Relaxed surfaces of Rb3Cu3Sb2 (R-3m)

Miller indices refer to the conventional cell with roughly a = 6.2 Å, c = 21.5 Å. A slab's termination, or an adsorbate's site, needn't be the most stable one. Unless it was free, the lattice is the bulk crystal's, which may come from another functional.

A (0001) slab (12 Cu, 12 Rb and 8 Sb atoms), relaxed in r2SCAN+rVV10 with the first 10 atoms held:
32
Lattice="6.2087 0 0 0 10.7537 0 0 0 30.3889" pbc="T T F"
Sb 0 0 13.325
Sb 3.104 5.377 13.325
Rb 3.104 1.792 13.405
Rb 0 7.169 13.405
Rb 0 3.585 15.194
Rb 3.104 8.961 15.194
Rb 0 0 16.984
Rb 3.104 5.377 16.984
Sb 3.104 1.792 17.064
Sb 0 7.169 17.064
Rb 0 10.739 9.017
Rb 0 6.983 9.567
Rb 3.104 2.051 9.705
Sb 0 3.556 9.841
Sb 3.104 8.999 9.806
Cu 0 2.058 11.848
Cu 1.378 4.371 11.777
Cu 4.831 4.371 11.777
Cu 3.104 7.377 11.751
Cu 1.788 9.734 11.83
Cu 4.42 9.734 11.83
Cu 3.104 10.488 18.541
Cu 1.316 2.812 18.559
Cu 4.893 2.812 18.559
Cu 0 5.169 18.638
Cu 1.727 8.175 18.612
Cu 4.482 8.175 18.612
Sb 3.104 8.99 20.548
Sb 0 3.547 20.583
Rb 0 10.495 20.684
Rb 3.104 5.563 20.822
Rb 3.104 1.807 21.372

A (0001) slab (18 Cu, 18 Rb and 12 Sb atoms), relaxed in r2SCAN+rVV10 with the first 18 atoms held:
48
Lattice="6.2087 0 0 0 10.7537 0 0 0 37.6333" pbc="T T F"
Rb 0 3.585 15.194
Rb 3.104 8.961 15.194
Rb 0 0 16.984
Rb 3.104 5.377 16.984
Sb 3.104 1.792 17.064
Sb 0 7.169 17.064
Cu 3.104 0 18.817
Cu 1.552 2.688 18.817
Cu 4.657 2.688 18.817
Cu 0 5.377 18.817
Cu 1.552 8.065 18.817
Cu 4.657 8.065 18.817
Rb 0 0 20.65
Sb 0 3.585 20.57
Rb 3.104 5.377 20.65
Sb 3.104 8.961 20.57
Rb 3.104 1.792 22.439
Rb 0 7.169 22.439
Rb 0 10.751 8.907
Rb 0 6.986 9.518
Rb 3.104 2.036 9.706
Sb 3.104 8.999 9.691
Sb 0 3.559 9.77
Cu 1.358 4.37 11.723
Cu 4.851 4.37 11.723
Cu 3.104 7.404 11.658
Cu 1.8 9.722 11.729
Cu 4.409 9.722 11.729
Cu 0 2.066 11.782
Sb 3.104 5.407 13.223
Sb 0 10.728 13.201
Rb 3.104 1.793 13.433
Rb 0 7.168 13.4
Rb 0 3.586 24.234
Rb 3.104 8.961 24.2
Sb 0 0.026 24.432
Sb 3.104 5.347 24.41
Cu 1.8 1.031 25.905
Cu 4.409 1.031 25.905
Cu 1.358 6.383 25.911
Cu 4.851 6.383 25.911
Cu 0 8.688 25.852
Cu 3.104 3.35 25.975
Sb 3.104 1.755 27.942
Sb 0 7.195 27.864
Rb 3.104 8.718 27.928
Rb 0 3.768 28.115
Rb 0 0.002 28.726
